Relaxed structures: R-3m Ba2PCl(0001) on R-3c Al2O3(01-12)

4 cells of Ba2PCl(0001) on 3 of Al2O3(01-12), with [2-1-10] along [2-1-10]; the film is strained by +2.2% and −4.6% in the plane and +1.8% along its normal. The learned potential PET-MAD placed the film on the substrate, for up to three pairs of terminations. DFT then relaxed up to 6 Å on each side of the interface, with the rest of the substrate held and the rest of the film rigid, and the same atoms of each slab alone.

The interface (60 Al, 24 Ba, 12 Cl, 90 O and 12 P atoms), relaxed in r2SCAN+rVV10:
198
Lattice="4.7491 0 0 0 15.3436 0 0 0 53.76" pbc="T T F"
O 3.141 1.017 6.966
O 3.983 3.575 6.968
O 3.141 6.132 6.966
O 3.983 8.689 6.968
O 3.141 11.246 6.966
O 3.983 13.803 6.968
Al 4.614 0.123 7.375
Al 2.51 2.68 7.375
Al 4.614 5.237 7.375
Al 2.51 7.795 7.375
Al 4.614 10.352 7.375
Al 2.51 12.909 7.375
O 0.93 1.597 7.881
O 1.445 4.154 7.881
O 0.93 6.712 7.881
O 1.445 9.268 7.881
O 0.93 11.826 7.881
O 1.445 14.383 7.881
Al 2.357 0.474 8.656
Al 0.019 3.032 8.657
Al 2.357 5.589 8.656
Al 0.019 8.146 8.657
Al 2.357 10.703 8.656
Al 0.019 13.261 8.657
O 3.11 2.291 9.105
O 4.014 4.849 9.106
O 3.11 7.406 9.105
O 4.014 9.964 9.106
O 3.11 12.521 9.105
O 4.014 15.078 9.106
O 1.638 0.562 10.382
O 0.736 3.118 10.382
O 1.638 5.676 10.382
O 0.736 8.232 10.382
O 1.638 10.791 10.382
O 0.736 13.347 10.382
Al 2.376 2.348 10.768
Al 4.748 4.905 10.769
Al 2.376 7.463 10.768
Al 4.748 10.02 10.769
Al 2.376 12.577 10.768
Al 4.748 15.134 10.769
O 3.829 1.233 11.476
O 3.295 3.791 11.476
O 3.829 6.348 11.476
O 3.295 8.905 11.476
O 3.829 11.462 11.476
O 3.295 14.02 11.476
Al 2.375 0.119 12.184
Al 0 2.676 12.184
Al 2.375 5.233 12.184
Al 0 7.79 12.184
Al 2.375 10.348 12.184
Al 0 12.905 12.184
O 1.647 1.909 12.539
O 0.727 4.466 12.539
O 1.647 7.023 12.539
O 0.727 9.58 12.539
O 1.647 12.138 12.539
O 0.727 14.695 12.539
O 3.102 0.206 13.884
O 4.022 2.763 13.884
O 3.102 5.32 13.884
O 4.022 7.878 13.884
O 3.102 10.435 13.884
O 4.022 12.992 13.884
Al 2.375 1.996 14.239
Al 0 4.553 14.239
Al 2.375 7.11 14.239
Al 0 9.668 14.239
Al 2.375 12.225 14.239
Al 0 14.782 14.239
O 0.92 0.881 14.947
O 1.454 3.438 14.947
O 0.92 5.996 14.947
O 1.454 8.553 14.947
O 0.92 11.11 14.947
O 1.454 13.667 14.947
Al 0 2.323 15.655
Al 2.375 4.881 15.655
Al 0 7.438 15.655
Al 2.375 9.995 15.655
Al 0 12.552 15.655
Al 2.375 15.11 15.655
O 3.102 1.556 16.011
O 4.022 4.114 16.011
O 3.102 6.671 16.011
O 4.022 9.228 16.011
O 3.102 11.785 16.011
O 4.022 14.343 16.011
O 0.727 2.411 17.356
O 1.647 4.968 17.356
O 0.727 7.525 17.356
O 1.647 10.082 17.356
O 0.727 12.64 17.356
O 1.647 15.197 17.356
Al 2.375 1.643 17.711
Al 0 4.201 17.711
Al 2.375 6.758 17.711
Al 0 9.315 17.711
Al 2.375 11.873 17.711
Al 0 14.43 17.711
O 3.823 0.527 18.403
O 3.287 3.086 18.407
O 3.826 5.641 18.411
O 3.301 8.199 18.403
O 3.837 10.758 18.407
O 3.298 13.313 18.411
Al 4.739 1.97 19.114
Al 2.365 4.524 19.132
Al 0 7.081 19.116
Al 2.384 9.642 19.114
Al 0.009 12.195 19.132
Al 2.375 14.753 19.116
O 1.626 1.193 19.502
O 0.715 3.757 19.51
O 1.639 6.315 19.507
O 0.748 8.864 19.502
O 1.66 11.429 19.51
O 0.735 13.987 19.507
O 3.977 2.008 20.767
O 3.079 4.595 20.814
O 4.012 7.148 20.792
O 3.147 9.68 20.767
O 4.045 12.267 20.814
O 3.111 14.819 20.792
Al 2.323 1.297 21.215
Al 4.724 3.856 21.238
Al 2.361 6.36 21.234
Al 0.051 8.969 21.215
Al 2.399 11.528 21.238
Al 0.013 14.032 21.234
O 0.91 0.157 22.005
O 1.402 2.705 21.957
O 0.918 5.297 21.975
O 1.464 7.829 22.005
O 0.972 10.377 21.957
O 1.456 12.969 21.975
Al 4.589 1.642 22.471
Al 4.625 6.753 22.486
Al 2.535 9.314 22.471
Al 2.498 14.425 22.486
Al 2.426 4.18 22.648
Al 4.697 11.852 22.648
O 3.946 3.287 22.891
O 3.178 10.959 22.892
O 3.115 0.749 22.971
O 3.164 5.872 22.974
O 4.008 8.42 22.971
O 3.96 13.544 22.974
Cl 1.4 4.025 24.743
Cl 0.974 11.697 24.743
Ba 3.679 5.267 26.237
Ba 3.444 12.939 26.237
Ba 1.289 1.395 26.307
Ba 1.084 9.068 26.308
P 3.631 2.627 27.951
P 1.249 6.502 28.026
P 3.491 10.299 27.952
P 1.124 14.174 28.027
Ba 3.536 0.036 29.712
Ba 1.245 3.871 29.675
Ba 3.586 7.707 29.713
Ba 1.128 11.543 29.675
Cl 1.186 1.272 31.765
Cl 3.561 5.108 31.765
Cl 1.186 8.944 31.765
Cl 3.561 12.78 31.765
Ba 3.56 2.583 33.846
Ba 1.186 6.418 33.846
Ba 3.56 10.254 33.846
Ba 1.186 14.09 33.846
P 1.186 3.829 35.554
P 3.56 7.665 35.554
P 1.186 11.5 35.554
P 3.56 15.336 35.554
Ba 1.186 1.24 37.262
Ba 3.561 5.076 37.262
Ba 1.186 8.912 37.262
Ba 3.561 12.748 37.262
Cl 3.561 2.551 39.343
Cl 1.186 6.387 39.343
Cl 3.561 10.223 39.343
Cl 1.186 14.058 39.343
Ba 3.561 7.589 41.444
Ba 3.561 15.261 41.444
Ba 1.186 3.834 41.467
Ba 1.186 11.506 41.467
P 1.186 1.181 43.126
P 1.186 8.853 43.126
P 3.561 5.004 43.175
P 3.561 12.676 43.175
Ba 3.562 2.305 44.799
Ba 3.562 9.977 44.799
Ba 1.188 6.339 44.939
Ba 1.188 14.011 44.939
Cl 3.564 7.51 46.689
Cl 3.564 15.182 46.689

The strained slab of R-3m Ba2PCl(0001) alone (24 Ba, 12 Cl and 12 P atoms), relaxed in r2SCAN+rVV10:
48
Lattice="4.7491 0 0 0 15.3436 0 0 0 35.84" pbc="T T F"
Cl 1.19 3.971 6.832
Cl 1.189 11.641 6.83
Ba 3.564 5.139 8.547
Ba 3.563 12.811 8.543
Ba 1.189 1.488 8.691
Ba 1.189 9.158 8.688
P 1.19 6.477 10.308
P 1.189 14.148 10.306
P 3.563 2.625 10.37
P 3.563 10.297 10.366
Ba 3.565 7.658 12.025
Ba 3.563 15.328 12.024
Ba 1.188 3.889 12.061
Ba 1.189 11.56 12.057
Cl 1.187 1.257 14.13
Cl 3.561 5.093 14.13
Cl 1.187 8.928 14.13
Cl 3.561 12.764 14.13
Ba 3.561 2.567 16.21
Ba 1.186 6.403 16.21
Ba 3.561 10.239 16.21
Ba 1.186 14.075 16.21
P 1.186 3.813 17.919
P 3.561 7.649 17.919
P 1.186 11.485 17.919
P 3.561 15.321 17.919
Ba 1.186 1.224 19.627
Ba 3.561 5.06 19.627
Ba 1.186 8.896 19.627
Ba 3.561 12.732 19.627
Cl 3.561 2.535 21.707
Cl 1.187 6.371 21.707
Cl 3.561 10.207 21.707
Cl 1.187 14.043 21.707
Ba 1.186 3.819 23.832
Ba 3.561 7.574 23.808
Ba 1.186 11.49 23.832
Ba 3.561 15.245 23.808
P 1.186 1.166 25.491
P 3.562 4.989 25.54
P 1.186 8.838 25.491
P 3.562 12.66 25.54
Ba 3.562 2.29 27.163
Ba 3.562 9.961 27.163
Ba 1.189 6.324 27.304
Ba 1.189 13.995 27.304
Cl 3.564 7.494 29.054
Cl 3.564 15.166 29.054
